Relaxed surfaces of La3CoCu (P-1)

Miller indices refer to the conventional cell with roughly a = 6.3 Å, b = 6.4 Å, c = 7.6 Å, alpha = 88.8°, beta = 79.7°, gamma = 63.3°. A slab's termination, or an adsorbate's site, needn't be the most stable one. Unless it was free, the lattice is the bulk crystal's, which may come from another functional.

A (101) slab (6 Co, 6 Cu and 18 La atoms), relaxed in r2SCAN:
30
Lattice="6.2633 0 0 -2.4471 8.2256 0 0 0 29.4264" pbc="T T F"
La 0.018 3.526 7.831
La 3.439 0.93 7.948
Cu 1.125 6.178 8.383
La 4.143 6.984 8.631
Co 0.437 1.519 8.675
Co 2.283 1.254 10.3
La 2.491 3.856 10.316
Cu -0.943 4.736 10.796
La 5.456 1.839 11.013
La 0.471 7.227 10.987
Cu 4.047 3.913 13.006
La 3.809 6.8 13.076
La 2.593 1.413 13.421
La 0.56 4.694 13.792
Co 0.717 7.291 13.933
Co 2.611 6.942 15.494
La 5.215 1.313 15.635
La 3.182 4.594 16.005
La -0.481 7.433 16.35
Cu 1.728 2.094 16.421
La 0.319 4.168 18.414
La 2.857 7.005 18.439
Cu 0.455 1.271 18.63
La 3.284 2.15 19.11
Co 3.492 4.753 19.127
Co -0.925 4.488 20.751
La -0.815 7.248 20.795
Cu 2.203 8.055 21.043
La 2.336 5.077 21.478
La -0.507 2.481 21.595
